Relaxed structures from a DFT study of Mn on Ga's site at the threading mixed (a+c) dislocation in GaN (P63mc)

They can include metastable forms and reference structures, such as a clean host or a free molecule. Learned potentials proposed many of the starting structures, and made any amorphous part.

The defect in the dipole's cell (Ga335MnN336, charge -1, net moment 5 μB), relaxed in r2SCAN:
672
Lattice="19.2073 -19.3712 2.4399 18.9034 19.3712 -3.2153 0 0 10.3674" pbc="T T T"
N 16.953 11.996 -1.865
N 21.709 9.214 -1.771
N 20.169 11.984 -1.755
N 23.337 11.994 -1.791
N 15.479 14.845 -1.811
N 18.729 14.768 -1.658
Ga 13.676 10.172 -1.55
N 21.923 14.761 -1.635
Ga 28.055 7.434 -1.499
Ga 26.455 10.155 -1.37
N 20.632 17.534 -1.433
N 17.456 17.57 -1.445
Ga 16.892 10.121 -1.273
Ga 15.337 12.953 -1.317
Ga 24.92 7.421 -1.194
Ga 23.302 10.156 -1.176
Ga 24.94 12.912 -1.184
Ga 26.634 4.714 -1.111
Ga 18.549 7.352 -1.135
Ga 21.761 7.387 -1.078
Ga 20.116 10.133 -1.145
Ga 18.573 12.899 -1.127
Ga 21.775 12.906 -1.087
Ga 17.154 15.701 -1.001
Ga 20.34 4.613 -0.903
Ga 23.519 4.645 -0.926
Ga 20.36 15.671 -0.938
Ga 28.594 2.097 -0.775
Ga 25.468 1.914 -0.678
Ga 19.083 18.453 -0.716
Ga 35.345 0.981 -0.639
Ga 32.228 1.258 -0.618
Ga 19.147 1.822 -0.612
Ga 22.309 1.865 -0.619
Ga 30.311 -0.485 -0.46
N 32.602 4.81 -0.479
Ga 21.065 -0.927 -0.284
Ga 24.227 -0.888 -0.308
Ga 27.367 -0.804 -0.317
N 7.081 4.641 -0.281
Ga 34.153 3.81 -0.158
Ga 12.852 0.536 -0.12
N 10.352 4.576 -0.111
N 8.861 7.398 -0.062
Ga 26.217 -3.627 0.035
Ga 9.884 0.839 0.033
Ga 3.57 0.918 0.048
Ga 6.734 0.911 0.039
N 31.304 -4.387 0.118
N 10.521 10.21 0.101
N 12.117 7.327 0.222
Ga 16.794 -3.802 0.319
Ga 29.493 -3.533 0.252
Ga 5.444 3.696 0.261
Ga 8.654 3.664 0.332
N 29.549 4.794 0.285
Ga 28.024 -6.369 0.364
N 13.71 4.413 0.404
N 27.986 7.47 0.438
N 13.72 10.184 0.423
Ga 7.209 6.47 0.454
Ga 11.926 3.576 0.56
Mn 31.218 3.755 0.552
Ga 10.427 6.415 0.641
N 15.327 7.286 0.595
N 26.405 10.184 0.574
Ga 31.271 -6.279 0.726
N 12.2 -4.775 0.721
N 16.915 10.124 0.693
N 15.374 12.969 0.651
Ga 15.396 -6.593 0.827
N 26.586 4.688 0.828
N 18.564 7.331 0.829
N 24.891 7.418 0.751
N 20.114 10.135 0.813
N 23.278 10.167 0.774
N 18.572 12.916 0.833
N 24.894 12.946 0.765
N 10.639 -7.439 0.879
N 17.13 4.506 0.936
Ga 29.621 6.56 0.873
N 21.76 7.375 0.876
Ga 12.079 9.21 0.868
N 21.75 12.927 0.866
N 33.48 -1.647 1.004
N 23.522 4.62 1.025
Ga 13.671 6.291 1.02
N 17.134 15.725 0.96
N 20.325 15.703 1.019
N 20.363 4.581 1.057
Ga 28.021 9.265 1.058
Ga 13.69 12.063 1.072
N 7.549 -7.39 1.235
Ga 13.844 -4.073 1.182
Ga 33.131 -3.523 1.249
N 28.643 2.008 1.17
Ga 15.274 9.178 1.191
N 19.046 18.492 1.237
Ga 12.273 -6.59 1.328
N 9.225 -4.667 1.265
N 35.37 1.026 1.32
N 32.254 1.339 1.323
N 19.172 1.779 1.347
N 22.335 1.831 1.339
N 25.497 1.87 1.28
Ga 26.512 6.53 1.316
Ga 24.881 9.247 1.344
N 16.015 1.634 1.362
Ga 28.223 3.855 1.4
Ga 16.952 6.402 1.41
Ga 18.509 9.201 1.408
Ga 16.931 11.984 1.352
Ga 23.34 11.991 1.442
Ga 15.446 14.803 1.4
Ga 10.691 -9.247 1.493
N 6.159 -4.609 1.495
N 30.291 -0.515 1.453
Ga 23.376 6.478 1.527
Ga 21.718 9.225 1.459
Ga 20.157 11.977 1.471
N 11.205 -1.987 1.565
N 24.248 -0.928 1.647
N 27.379 -0.855 1.632
Ga 15.618 3.505 1.602
Ga 20.192 6.451 1.556
Ga 18.701 14.746 1.563
Ga 21.902 14.745 1.594
N 8.06 -1.851 1.684
N 14.77 -1.362 1.711
N 17.909 -1.06 1.731
N 21.086 -0.968 1.673
Ga 35.139 -0.852 1.738
Ga 25.146 3.732 1.695
Ga 9.164 -6.509 1.777
Ga 10.83 -3.826 1.847
N 4.897 -1.833 1.759
N 12.835 0.565 1.809
Ga 18.817 3.651 1.755
Ga 22.003 3.697 1.781
N 34.125 3.87 1.785
Ga 17.429 17.537 1.779
Ga 20.602 17.513 1.794
Ga 32.098 -0.562 1.896
N 19.876 -3.752 2.026
N 23.036 -3.714 1.954
N 26.246 -3.674 1.996
N 3.597 0.942 2.004
N 6.759 0.938 1.994
N 9.898 0.88 1.984
Ga 27.171 1.04 2.003
N 23.074 -14.724 2.12
Ga 7.766 -3.711 2.133
Ga 17.676 0.826 2.114
Ga 20.813 0.908 2.09
Ga 23.979 0.95 2.06
Ga 30.391 1.61 2.087
Ga 33.863 2.021 2.111
N 19.909 -14.72 2.181
N 21.623 -6.488 2.192
N 24.817 -6.459 2.177
N 29.521 -3.558 2.204
N 5.47 3.72 2.219
N 21.63 -11.979 2.265
N 24.828 -11.967 2.251
N 23.269 -9.224 2.261
N 26.487 -9.195 2.323
N 28.058 -6.395 2.329
N 16.772 -3.883 2.256
Ga 4.63 -3.694 2.253
Ga 14.656 0.575 2.257
N 8.685 3.698 2.295
N 16.803 -14.657 2.358
N 18.473 -11.967 2.417
N 20.092 -9.247 2.354
N 18.472 -6.539 2.371
Ga 19.561 -1.886 2.447
Ga 22.724 -1.841 2.395
Ga 25.891 -1.788 2.394
Ga 29.065 -1.65 2.371
Ga 12.886 -1.411 2.411
Ga 9.708 -1.006 2.386
N 7.232 6.489 2.414
Ga 19.612 -18.451 2.518
Ga 16.396 -2.037 2.538
Ga 3.347 -0.924 2.487
Ga 6.521 -0.932 2.451
N 11.958 3.595 2.518
N 16.933 -9.255 2.608
N 30.976 3.683 2.552
N 10.463 6.431 2.608
Ga 21.477 -15.683 2.718
N 15.325 -11.931 2.727
N 31.338 -6.289 2.704
Ga 21.495 -4.624 2.695
Ga 24.674 -4.582 2.676
Ga 11.565 1.697 2.717
Ga 2.046 1.848 2.728
Ga 8.386 1.816 2.725
Ga 5.213 1.85 2.709
Ga 18.339 -15.674 2.824
Ga 23.221 -12.907 2.849
Ga 23.238 -7.371 2.847
N 15.337 -6.558 2.766
Ga 27.934 -4.489 2.806
Ga 32.569 4.646 2.779
N 29.53 6.526 2.82
N 12.115 9.201 2.841
Ga 20.056 -12.919 2.931
Ga 21.694 -10.154 2.934
Ga 24.874 -10.124 2.912
Ga 20.087 -7.412 2.949
Ga 26.444 -7.323 2.905
Ga 18.389 -4.686 2.86
Ga 7.098 4.614 2.941
Ga 28.084 -10.11 3.038
N 13.78 -9.237 2.997
N 13.725 -3.777 2.998
N 13.733 6.3 2.997
N 27.964 9.24 3.001
N 13.715 12.071 3.047
Ga 16.923 -12.885 3.15
Ga 18.545 -10.165 3.107
Ga 29.678 -7.267 3.141
Ga 10.358 4.532 3.102
N 12.194 -11.891 3.178
Ga 16.964 -7.444 3.228
N 33.113 -3.533 3.201
Ga 8.849 7.382 3.155
N 15.305 9.174 3.164
N 12.211 -6.526 3.268
Ga 15.316 -4.723 3.326
N 26.44 6.486 3.263
N 24.848 9.232 3.291
Ga 10.487 10.2 3.312
N 16.953 11.996 3.319
Ga 15.402 -10.154 3.429
N 10.632 -9.204 3.433
Ga 31.345 -4.411 3.351
N 28.067 3.726 3.351
N 16.976 6.38 3.377
Ga 12.078 7.303 3.432
N 18.522 9.196 3.37
N 21.708 9.215 3.413
N 20.169 11.984 3.429
N 23.336 11.995 3.393
N 15.48 14.843 3.373
N 15.54 3.521 3.535
Ga 29.682 4.721 3.506
N 20.178 6.427 3.514
N 23.334 6.447 3.478
N 18.729 14.767 3.526
N 21.923 14.762 3.548
Ga 13.802 -12.851 3.55
N 25.059 3.675 3.642
Ga 13.757 4.422 3.644
Ga 13.675 10.171 3.633
Ga 13.835 -7.451 3.662
N 9.102 -6.462 3.721
N 35.111 -0.814 3.691
N 18.767 3.62 3.713
N 21.943 3.653 3.734
Ga 28.044 7.439 3.674
N 17.457 17.569 3.739
N 10.734 -3.739 3.784
N 32.081 -0.566 3.83
Ga 15.294 7.294 3.805
Ga 26.452 10.158 3.812
N 20.632 17.534 3.751
Ga 12.26 -10.12 3.854
Ga 16.892 10.121 3.911
Ga 15.337 12.951 3.867
Ga 12.348 -4.731 3.967
N 20.755 0.859 4.043
N 23.907 0.893 4.015
N 27.085 0.966 3.965
N 30.282 1.341 4.005
Ga 18.547 7.352 4.049
Ga 24.915 7.422 3.988
Ga 20.115 10.133 4.039
Ga 23.301 10.157 4.008
Ga 24.939 12.913 3.999
Ga 10.706 -7.421 4.123
N 7.7 -3.66 4.08
N 17.625 0.787 4.063
N 33.845 2.091 4.06
Ga 17.085 4.557 4.149
Ga 26.616 4.713 4.067
Ga 21.759 7.387 4.105
Ga 18.573 12.899 4.057
Ga 21.775 12.906 4.096
N 4.58 -3.654 4.205
Ga 33.464 -1.719 4.221
N 14.619 0.549 4.191
Ga 17.155 15.7 4.183
Ga 20.36 15.671 4.245
N 22.67 -1.893 4.349
N 25.836 -1.85 4.349
N 28.977 -1.764 4.329
N 12.829 -1.329 4.347
N 9.649 -0.953 4.346
Ga 20.337 4.613 4.281
Ga 23.511 4.646 4.257
N 19.509 -1.94 4.402
N 3.299 -0.884 4.441
N 6.465 -0.885 4.407
Ga 28.584 2.093 4.411
N 19.637 -18.421 4.474
Ga 7.577 -7.39 4.475
Ga 9.254 -4.694 4.509
N 16.393 -2.115 4.489
Ga 35.336 0.98 4.547
Ga 25.464 1.911 4.504
Ga 19.084 18.452 4.467
N 21.445 -4.664 4.647
N 24.644 -4.619 4.636
Ga 32.204 1.269 4.573
Ga 15.991 1.711 4.584
Ga 19.146 1.822 4.571
Ga 22.307 1.864 4.565
N 21.494 -15.66 4.672
Ga 6.153 -4.625 4.731
Ga 30.311 -0.506 4.718
N 11.502 1.781 4.676
N 2.001 1.888 4.681
N 5.171 1.89 4.665
N 8.347 1.865 4.682
N 32.552 4.795 4.75
N 18.339 -15.64 4.775
N 23.232 -12.89 4.804
N 23.219 -7.386 4.802
N 18.315 -4.742 4.805
N 27.92 -4.545 4.777
Ga 11.152 -2.075 4.798
N 20.053 -12.9 4.881
N 21.682 -10.15 4.886
N 24.88 -10.121 4.87
N 20.045 -7.43 4.897
N 26.448 -7.341 4.869
Ga 8.028 -1.886 4.91
Ga 14.739 -1.284 4.949
Ga 21.064 -0.928 4.9
Ga 24.226 -0.889 4.876
Ga 27.366 -0.808 4.865
N 7.08 4.641 4.903
N 28.108 -10.112 5.004
Ga 4.867 -1.856 4.987
Ga 17.888 -0.999 4.953
Ga 34.149 3.802 5.017
N 16.902 -12.86 5.093
N 18.515 -10.162 5.052
N 29.713 -7.287 5.115
Ga 12.852 0.536 5.064
N 10.352 4.576 5.073
N 8.86 7.398 5.122
Ga 18.096 -17.503 5.233
N 16.899 -7.473 5.171
Ga 23.013 -3.678 5.18
Ga 26.216 -3.63 5.218
Ga 9.883 0.839 5.216
Ga 3.568 0.919 5.232
Ga 6.733 0.911 5.223
Ga 23.102 -14.751 5.349
N 15.202 -4.814 5.263
N 31.303 -4.389 5.301
Ga 19.863 -3.714 5.258
N 10.521 10.21 5.285
Ga 19.945 -14.755 5.416
N 15.349 -10.166 5.371
Ga 21.622 -6.463 5.423
Ga 24.801 -6.43 5.403
Ga 29.488 -3.538 5.435
Ga 5.443 3.696 5.445
N 29.526 4.81 5.449
N 12.117 7.327 5.406
N 13.738 -12.861 5.499
Ga 21.655 -11.992 5.497
Ga 24.836 -11.977 5.477
Ga 23.273 -9.215 5.491
Ga 26.473 -9.189 5.544
Ga 28.022 -6.372 5.548
Ga 16.793 -3.803 5.503
Ga 8.653 3.664 5.515
Ga 16.835 -14.705 5.599
Ga 20.114 -9.242 5.591
N 13.763 -7.481 5.602
Ga 18.492 -6.515 5.611
N 13.71 4.413 5.587
Ga 7.209 6.47 5.637
N 27.972 7.474 5.616
N 13.72 10.184 5.607
Ga 18.513 -11.991 5.655
Ga 11.925 3.576 5.744
N 12.195 -10.139 5.795
Ga 16.974 -9.277 5.848
Ga 31.177 4.095 5.845
Ga 10.427 6.415 5.825
N 15.327 7.285 5.779
N 26.402 10.185 5.757
N 15.374 12.969 5.835
Ga 31.271 -6.28 5.909
N 12.2 -4.775 5.905
N 24.888 7.419 5.934
N 16.915 10.124 5.877
N 24.893 12.946 5.948
Ga 15.372 -11.993 5.958
Ga 15.395 -6.594 6.01
N 26.588 4.691 6.009
N 18.564 7.332 6.013
N 20.114 10.135 5.996
N 23.277 10.167 5.958
N 18.572 12.916 6.017
N 21.75 12.927 6.05
N 10.639 -7.439 6.062
N 17.131 4.506 6.12
Ga 29.601 6.604 6.064
N 21.758 7.375 6.06
Ga 12.079 9.21 6.051
N 17.134 15.724 6.144
Ga 13.836 -9.279 6.24
N 33.486 -1.654 6.185
N 20.364 4.581 6.241
N 23.523 4.621 6.209
Ga 13.671 6.291 6.203
Ga 28.016 9.271 6.244
N 20.325 15.702 6.202
Ga 13.69 12.063 6.256
Ga 12.257 -11.947 6.417
N 7.548 -7.388 6.419
N 9.224 -4.667 6.449
Ga 13.844 -4.074 6.366
Ga 33.132 -3.528 6.432
N 28.648 2.014 6.357
Ga 15.274 9.178 6.375
N 19.047 18.491 6.421
Ga 12.273 -6.591 6.511
N 35.369 1.026 6.503
N 32.257 1.326 6.509
N 16.015 1.634 6.546
N 19.172 1.779 6.531
N 22.336 1.832 6.522
N 25.499 1.872 6.463
Ga 26.504 6.532 6.505
Ga 24.879 9.248 6.528
Ga 16.931 11.984 6.535
N 30.295 -0.52 6.638
Ga 28.202 3.848 6.605
Ga 16.951 6.402 6.594
Ga 18.509 9.201 6.592
Ga 21.717 9.225 6.643
Ga 23.34 11.991 6.626
Ga 15.446 14.803 6.584
Ga 10.689 -9.248 6.675
N 6.159 -4.608 6.679
N 11.205 -1.987 6.749
Ga 20.191 6.451 6.74
Ga 23.374 6.479 6.712
Ga 20.157 11.977 6.655
Ga 18.702 14.745 6.747
N 24.249 -0.927 6.831
N 27.381 -0.853 6.814
Ga 15.619 3.505 6.786
Ga 21.903 14.745 6.777
N 8.06 -1.851 6.867
N 4.897 -1.833 6.942
N 14.77 -1.362 6.895
N 17.909 -1.06 6.915
N 21.087 -0.968 6.857
Ga 35.143 -0.852 6.923
Ga 18.817 3.651 6.939
Ga 25.144 3.733 6.879
Ga 9.163 -6.508 6.961
Ga 10.83 -3.826 7.031
N 12.835 0.565 6.993
Ga 22.003 3.697 6.965
N 34.148 3.87 6.95
Ga 17.43 17.535 6.963
Ga 20.603 17.512 6.978
N 23.036 -3.713 7.137
Ga 32.11 -0.573 7.075
N 18.05 -17.456 7.186
N 19.876 -3.752 7.21
N 26.246 -3.673 7.18
N 3.597 0.942 7.187
N 6.759 0.938 7.177
N 9.898 0.88 7.168
Ga 23.98 0.951 7.243
Ga 27.171 1.04 7.187
Ga 30.39 1.545 7.226
N 23.071 -14.724 7.303
Ga 7.766 -3.711 7.317
Ga 17.676 0.826 7.298
Ga 20.814 0.909 7.273
Ga 33.86 2.023 7.292
N 19.902 -14.72 7.365
N 21.63 -11.979 7.448
N 24.828 -11.967 7.435
N 23.269 -9.224 7.445
N 21.623 -6.488 7.375
N 24.818 -6.458 7.361
N 16.772 -3.883 7.44
Ga 4.63 -3.693 7.437
N 29.519 -3.557 7.387
Ga 14.656 0.575 7.441
N 5.471 3.72 7.403
N 16.784 -14.652 7.541
N 20.092 -9.247 7.538
N 26.487 -9.195 7.506
N 28.058 -6.395 7.514
N 8.685 3.698 7.478
N 18.472 -11.967 7.6
N 18.473 -6.539 7.554
Ga 19.562 -1.886 7.631
Ga 22.725 -1.84 7.579
Ga 25.892 -1.787 7.577
Ga 29.064 -1.653 7.558
Ga 12.886 -1.411 7.594
Ga 9.708 -1.006 7.57
Ga 6.522 -0.932 7.634
N 7.232 6.489 7.598
Ga 19.607 -18.45 7.702
Ga 16.396 -2.037 7.721
Ga 3.347 -0.924 7.67
N 11.959 3.595 7.702
N 31.062 3.735 7.661
N 16.933 -9.255 7.79
N 10.463 6.431 7.792
Ga 21.473 -15.683 7.901
N 15.329 -11.931 7.902
N 15.337 -6.559 7.949
N 31.338 -6.288 7.888
Ga 21.495 -4.623 7.879
Ga 24.675 -4.581 7.859
Ga 11.565 1.698 7.901
Ga 2.046 1.848 7.911
Ga 8.386 1.816 7.909
Ga 5.213 1.85 7.893
Ga 18.33 -15.672 8.005
Ga 23.22 -12.907 8.033
Ga 23.238 -7.37 8.03
Ga 18.39 -4.686 8.043
Ga 27.934 -4.488 7.99
Ga 32.678 4.692 8.001
N 29.547 6.523 8.001
N 12.115 9.201 8.024
Ga 20.056 -12.918 8.114
Ga 21.694 -10.154 8.118
Ga 24.874 -10.124 8.096
Ga 20.087 -7.412 8.133
Ga 26.444 -7.323 8.089
Ga 7.099 4.614 8.125
Ga 28.084 -10.11 8.222
N 13.78 -9.238 8.181
N 13.725 -3.778 8.182
N 13.734 6.3 8.181
N 27.969 9.236 8.184
N 13.715 12.071 8.23
Ga 16.927 -12.884 8.337
Ga 18.546 -10.165 8.291
Ga 29.678 -7.267 8.325
Ga 10.359 4.532 8.285
Ga 8.849 7.382 8.338
N 15.305 9.174 8.348
N 12.186 -11.888 8.359
Ga 16.964 -7.444 8.412
N 33.114 -3.533 8.385
N 26.448 6.486 8.448
N 12.211 -6.527 8.451
Ga 15.316 -4.723 8.51
Ga 31.348 -4.412 8.536
N 28.1 3.739 8.536
N 24.85 9.231 8.475
Ga 10.488 10.201 8.496
Ga 15.406 -10.149 8.612
N 10.63 -9.204 8.617
N 16.977 6.38 8.56
Ga 12.078 7.303 8.615
N 18.523 9.196 8.553
Ga 13.818 -12.8 8.732
N 15.541 3.521 8.719
Ga 29.724 4.729 8.734
N 20.179 6.427 8.697
N 23.338 6.447 8.662
Ga 13.835 -7.45 8.845
N 25.073 3.679 8.825
Ga 13.757 4.422 8.828
N 9.102 -6.462 8.904
N 35.112 -0.816 8.875
N 18.769 3.621 8.897
N 21.949 3.654 8.918
Ga 12.259 -10.113 9.039
N 10.734 -3.739 8.967
N 32.08 -0.567 9.01
Ga 15.294 7.294 8.989
N 27.091 0.973 9.146
Ga 12.348 -4.731 9.15
N 17.625 0.788 9.247
N 20.756 0.86 9.227
N 23.911 0.895 9.199
N 30.304 1.376 9.164
N 33.86 2.09 9.238
Ga 10.705 -7.42 9.307
N 7.7 -3.66 9.263
Ga 17.087 4.557 9.333
N 4.58 -3.654 9.389
Ga 33.464 -1.719 9.409
N 14.619 0.549 9.374
N 22.671 -1.892 9.533
N 25.838 -1.847 9.532
N 28.981 -1.75 9.511
N 12.829 -1.329 9.53
N 9.649 -0.953 9.53
N 19.509 -1.939 9.586
N 3.3 -0.884 9.625
N 6.465 -0.885 9.59
N 19.637 -18.422 9.658
Ga 7.575 -7.389 9.66
Ga 9.254 -4.694 9.693
N 16.393 -2.114 9.672
N 21.446 -4.663 9.831
N 24.645 -4.617 9.819
Ga 15.991 1.711 9.768
N 5.172 1.89 9.848
N 21.497 -15.66 9.855
Ga 6.152 -4.625 9.914
N 11.503 1.781 9.859
N 2.004 1.887 9.865
N 8.348 1.865 9.866
N 18.347 -15.641 9.954
N 23.233 -12.89 9.987
N 23.22 -7.386 9.985
N 18.316 -4.74 9.988
N 27.923 -4.54 9.961
Ga 11.152 -2.075 9.982
N 20.055 -12.9 10.064
N 21.683 -10.15 10.069
N 24.881 -10.121 10.054
N 20.046 -7.429 10.08
N 26.449 -7.339 10.052
Ga 8.028 -1.886 10.094
Ga 14.74 -1.284 10.133
Ga 17.889 -0.998 10.136
N 18.517 -10.16 10.235
N 28.108 -10.111 10.188
Ga 4.868 -1.856 10.171
N 16.905 -12.857 10.278
N 29.713 -7.286 10.299
Ga 18.097 -17.503 10.415
N 16.901 -7.47 10.354
N 15.203 -4.813 10.447
Ga 19.864 -3.712 10.442
Ga 23.014 -3.677 10.364
Ga 23.104 -14.751 10.532
Ga 19.95 -14.755 10.599
N 15.355 -10.157 10.553
Ga 21.623 -6.462 10.607
Ga 24.802 -6.429 10.587
N 13.753 -12.83 10.661
Ga 21.656 -11.991 10.681
Ga 24.837 -11.976 10.661
Ga 23.274 -9.215 10.674
Ga 26.474 -9.188 10.728
Ga 16.852 -14.706 10.785
Ga 18.517 -11.988 10.84
Ga 20.116 -9.24 10.775
N 13.764 -7.479 10.785
Ga 18.494 -6.513 10.795
N 12.198 -10.136 10.978
Ga 16.979 -9.271 11.033
Ga 15.384 -11.977 11.155
Ga 13.839 -9.276 11.425
Ga 12.271 -11.941 11.609
N 18.058 -17.458 12.368
